Relaxed structures from a DFT study of SiF2I adsorbed on Si-terminated hexagonal MoSi2(10-11)

They can include metastable forms and reference structures, such as a clean host or a free molecule. Learned potentials proposed many of the starting structures, and made any amorphous part.

A slab (F2IMo18Si43), relaxed in rev-vdW-DF2 with the first 27 atoms held:
64
Lattice="10.3614 0 0 -1.1248 10.3002 0 0 0 22.5" pbc="T T F"
Si 4.466 0.665 6
Si 9.451 2.389 6.018
Si 7.545 4.098 6
Si 2.169 5.822 6.018
Si 0.262 7.532 6
Si 5.248 9.255 6.018
Si 1.502 1.751 6.596
Si 4.58 5.184 6.596
Si 7.659 8.617 6.596
Si 7.383 1.099 7.139
Mo 5.476 2.832 7.148
Si 0.1 4.532 7.139
Mo 8.555 6.265 7.148
Si 3.179 7.965 7.139
Mo 1.273 9.699 7.148
Mo 9.818 0.487 7.717
Mo 2.536 3.92 7.717
Mo 5.614 7.354 7.717
Si 3.408 1.566 8.296
Mo 8.417 3.292 8.287
Si 6.487 4.999 8.296
Mo 1.134 6.726 8.287
Si -0.796 8.433 8.296
Mo 4.213 10.159 8.287
Si 0.491 2.657 8.839
Si 3.57 6.09 8.839
Si 6.649 9.524 8.839
Si 1.371 0.377 9.379
Si 6.364 2.1 9.432
Si 4.473 3.802 9.376
Si 9.446 5.534 9.425
Si 7.556 7.237 9.372
Si 2.167 8.971 9.435
Si 4.584 8.331 10.044
Si 8.772 1.481 10.087
Si 1.491 4.905 10.077
Mo 2.345 2.548 10.476
Mo 5.43 5.986 10.48
Mo 8.515 9.422 10.47
Si 4.271 0.844 10.619
Si 7.352 4.266 10.586
Si 0.076 7.707 10.595
Mo 6.72 0.178 11.171
Mo 9.783 3.627 11.179
Mo 2.503 7.053 11.153
Mo 5.263 3.054 11.618
Mo 8.345 6.479 11.614
Mo 1.073 9.911 11.702
Si 0.324 1.292 11.849
Si 6.468 8.126 11.822
Si 3.396 4.713 11.852
Si 7.657 2.412 12.24
Si 0.394 5.826 12.218
Si 3.525 9.207 12.175
Si 8.787 0.051 12.823
Si 3.211 1.818 12.845
Si 1.488 3.486 12.827
Si 6.312 5.176 12.835
Si 9.252 8.569 12.806
Si 4.562 6.87 12.85
Si 1.363 9.398 14.196
F 1.167 7.862 14.702
F 2.925 9.6 14.706
I 1.258 0.423 15.92

A slab (F2IMo18Si43), relaxed in rev-vdW-DF2 with the first 27 atoms held:
64
Lattice="10.3614 0 0 -1.1248 10.3002 0 0 0 22.5" pbc="T T F"
Si 4.466 0.665 6
Si 9.451 2.389 6.018
Si 7.545 4.098 6
Si 2.169 5.822 6.018
Si 0.262 7.532 6
Si 5.248 9.255 6.018
Si 1.502 1.751 6.596
Si 4.58 5.184 6.596
Si 7.659 8.617 6.596
Si 7.383 1.099 7.139
Mo 5.476 2.832 7.148
Si 0.1 4.532 7.139
Mo 8.555 6.265 7.148
Si 3.179 7.965 7.139
Mo 1.273 9.699 7.148
Mo 9.818 0.487 7.717
Mo 2.536 3.92 7.717
Mo 5.614 7.354 7.717
Si 3.408 1.566 8.296
Mo 8.417 3.292 8.287
Si 6.487 4.999 8.296
Mo 1.134 6.726 8.287
Si -0.796 8.433 8.296
Mo 4.213 10.159 8.287
Si 0.491 2.657 8.839
Si 3.57 6.09 8.839
Si 6.649 9.524 8.839
Si 1.37 0.373 9.374
Si 6.364 2.099 9.432
Si 4.47 3.799 9.375
Si 9.448 5.531 9.428
Si 7.557 7.236 9.362
Si 2.167 8.967 9.421
Si 4.584 8.332 10.037
Si 8.774 1.49 10.091
Si 1.498 4.894 10.075
Mo 2.342 2.533 10.486
Mo 5.427 5.984 10.481
Mo 8.521 9.425 10.469
Si 4.276 0.834 10.614
Si 7.351 4.266 10.575
Si 0.067 7.686 10.619
Mo 2.517 7.062 11.108
Mo 6.726 0.181 11.174
Mo 9.784 3.638 11.202
Mo 5.257 3.053 11.615
Mo 8.328 6.479 11.588
Mo 1.077 9.896 11.701
Si 6.455 8.123 11.807
Si 0.322 1.287 11.855
Si 3.379 4.717 11.863
Si 7.647 2.441 12.244
Si 3.547 9.188 12.167
Si 0.378 5.839 12.314
Si 8.78 0.078 12.818
Si 1.496 3.469 12.826
Si 6.316 5.166 12.837
Si 4.554 6.867 12.848
Si 9.145 8.532 12.808
Si 3.217 1.808 12.852
Si 1.187 9.432 14.107
I 0.937 6.609 14.841
F 2.6 9.401 14.915
F 0.229 10 15.27

A slab (F2IMo18Si43), relaxed in rev-vdW-DF2 with the first 27 atoms held:
64
Lattice="10.3614 0 0 -1.1248 10.3002 0 0 0 22.5" pbc="T T F"
Si 4.466 0.665 6
Si 9.451 2.389 6.018
Si 7.545 4.098 6
Si 2.169 5.822 6.018
Si 0.262 7.532 6
Si 5.248 9.255 6.018
Si 1.502 1.751 6.596
Si 4.58 5.184 6.596
Si 7.659 8.617 6.596
Si 7.383 1.099 7.139
Mo 5.476 2.832 7.148
Si 0.1 4.532 7.139
Mo 8.555 6.265 7.148
Si 3.179 7.965 7.139
Mo 1.273 9.699 7.148
Mo 9.818 0.487 7.717
Mo 2.536 3.92 7.717
Mo 5.614 7.354 7.717
Si 3.408 1.566 8.296
Mo 8.417 3.292 8.287
Si 6.487 4.999 8.296
Mo 1.134 6.726 8.287
Si -0.796 8.433 8.296
Mo 4.213 10.159 8.287
Si 0.491 2.657 8.839
Si 3.57 6.09 8.839
Si 6.649 9.524 8.839
Si 1.38 0.364 9.397
Si 6.364 2.1 9.419
Si 4.467 3.798 9.363
Si 9.454 5.536 9.417
Si 7.557 7.237 9.36
Si 2.137 8.98 9.42
Si 4.528 8.34 10.009
Si 8.771 1.468 10.081
Si 1.495 4.905 10.071
Mo 2.343 2.554 10.474
Mo 5.43 5.993 10.483
Mo 8.517 9.396 10.543
Si 4.27 0.834 10.586
Si 7.351 4.248 10.555
Si 0.06 7.703 10.702
Mo 6.7 0.205 11.135
Mo 2.529 7.063 11.104
Mo 9.784 3.612 11.178
Mo 5.253 3.064 11.599
Mo 8.283 6.435 11.589
Mo 1.143 9.945 11.647
Si 0.321 1.253 11.829
Si 3.366 4.711 11.844
Si 6.302 8.12 11.75
Si 7.635 2.454 12.243
Si 3.541 9.229 12.189
Si 0.353 5.778 12.267
Si 8.682 0.16 12.813
Si 3.262 1.797 12.813
Si 1.471 3.419 12.837
Si 6.267 5.136 12.822
Si 4.519 6.855 12.854
Si 8.358 8.31 13.085
Si 0.744 6.497 14.45
I 0.489 9.128 14.388
F 2.162 6.319 15.174
F -0.327 6.097 15.574

A slab (F2IMo18Si43), relaxed in rev-vdW-DF2 with the first 27 atoms held:
64
Lattice="10.3614 0 0 -1.1248 10.3002 0 0 0 22.5" pbc="T T F"
Si 4.466 0.665 6
Si 9.451 2.389 6.018
Si 7.545 4.098 6
Si 2.169 5.822 6.018
Si 0.262 7.532 6
Si 5.248 9.255 6.018
Si 1.502 1.751 6.596
Si 4.58 5.184 6.596
Si 7.659 8.617 6.596
Si 7.383 1.099 7.139
Mo 5.476 2.832 7.148
Si 0.1 4.532 7.139
Mo 8.555 6.265 7.148
Si 3.179 7.965 7.139
Mo 1.273 9.699 7.148
Mo 9.818 0.487 7.717
Mo 2.536 3.92 7.717
Mo 5.614 7.354 7.717
Si 3.408 1.566 8.296
Mo 8.417 3.292 8.287
Si 6.487 4.999 8.296
Mo 1.134 6.726 8.287
Si -0.796 8.433 8.296
Mo 4.213 10.159 8.287
Si 0.491 2.657 8.839
Si 3.57 6.09 8.839
Si 6.649 9.524 8.839
Si 1.387 0.367 9.377
Si 6.363 2.106 9.432
Si 4.467 3.805 9.373
Si 9.44 5.542 9.435
Si 7.548 7.241 9.369
Si 2.153 8.975 9.425
Si 8.767 1.483 10.087
Si 1.487 4.915 10.096
Si 4.561 8.35 10.079
Mo 2.34 2.553 10.469
Mo 5.415 5.993 10.475
Mo 8.502 9.426 10.465
Si 4.274 0.843 10.595
Si 7.347 4.283 10.586
Si 0.066 7.674 10.637
Mo 2.516 7.076 11.149
Mo 6.708 0.197 11.187
Mo 9.783 3.625 11.174
Mo 5.251 3.059 11.616
Mo 8.323 6.498 11.599
Mo 1.055 9.912 11.62
Si 0.319 1.275 11.838
Si 3.382 4.719 11.843
Si 6.467 8.148 11.811
Si 7.659 2.437 12.235
Si 3.464 9.269 12.225
Si 0.356 5.815 12.376
Si 8.765 0.023 12.819
Si 3.22 1.734 12.827
Si 1.48 3.417 12.808
Si 6.313 5.169 12.837
Si 4.565 6.873 12.821
Si 9.338 8.605 12.811
Si 0.769 6.006 14.696
F 2.296 5.793 15.149
F 0.401 7.454 15.29
I 9.748 4.363 15.908

A slab (F2IMo18Si43), relaxed in rev-vdW-DF2 with the first 27 atoms held:
64
Lattice="10.3614 0 0 -1.1248 10.3002 0 0 0 22.5" pbc="T T F"
Si 4.466 0.665 6
Si 9.451 2.389 6.018
Si 7.545 4.098 6
Si 2.169 5.822 6.018
Si 0.262 7.532 6
Si 5.248 9.255 6.018
Si 1.502 1.751 6.596
Si 4.58 5.184 6.596
Si 7.659 8.617 6.596
Si 7.383 1.099 7.139
Mo 5.476 2.832 7.148
Si 0.1 4.532 7.139
Mo 8.555 6.265 7.148
Si 3.179 7.965 7.139
Mo 1.273 9.699 7.148
Mo 9.818 0.487 7.717
Mo 2.536 3.92 7.717
Mo 5.614 7.354 7.717
Si 3.408 1.566 8.296
Mo 8.417 3.292 8.287
Si 6.487 4.999 8.296
Mo 1.134 6.726 8.287
Si -0.796 8.433 8.296
Mo 4.213 10.159 8.287
Si 0.491 2.657 8.839
Si 3.57 6.09 8.839
Si 6.649 9.524 8.839
Si 1.387 0.367 9.377
Si 6.363 2.106 9.432
Si 4.467 3.806 9.373
Si 9.44 5.542 9.435
Si 7.548 7.241 9.368
Si 2.153 8.975 9.425
Si 8.767 1.483 10.087
Si 1.487 4.916 10.096
Si 4.561 8.35 10.079
Mo 2.34 2.553 10.469
Mo 5.415 5.993 10.475
Mo 8.502 9.426 10.465
Si 4.274 0.843 10.595
Si 7.347 4.283 10.586
Si 0.066 7.674 10.637
Mo 2.516 7.076 11.149
Mo 6.708 0.197 11.187
Mo 9.783 3.625 11.174
Mo 5.251 3.059 11.616
Mo 8.323 6.498 11.599
Mo 1.055 9.912 11.62
Si 0.32 1.275 11.838
Si 3.382 4.719 11.843
Si 6.467 8.148 11.811
Si 7.659 2.437 12.235
Si 3.464 9.269 12.225
Si 0.355 5.815 12.376
Si 8.765 0.023 12.818
Si 3.22 1.734 12.827
Si 1.481 3.418 12.807
Si 6.313 5.169 12.837
Si 4.564 6.872 12.821
Si 9.338 8.605 12.811
Si 0.771 6.005 14.696
F 2.302 5.815 15.145
F 0.381 7.446 15.296
I 9.778 4.339 15.91
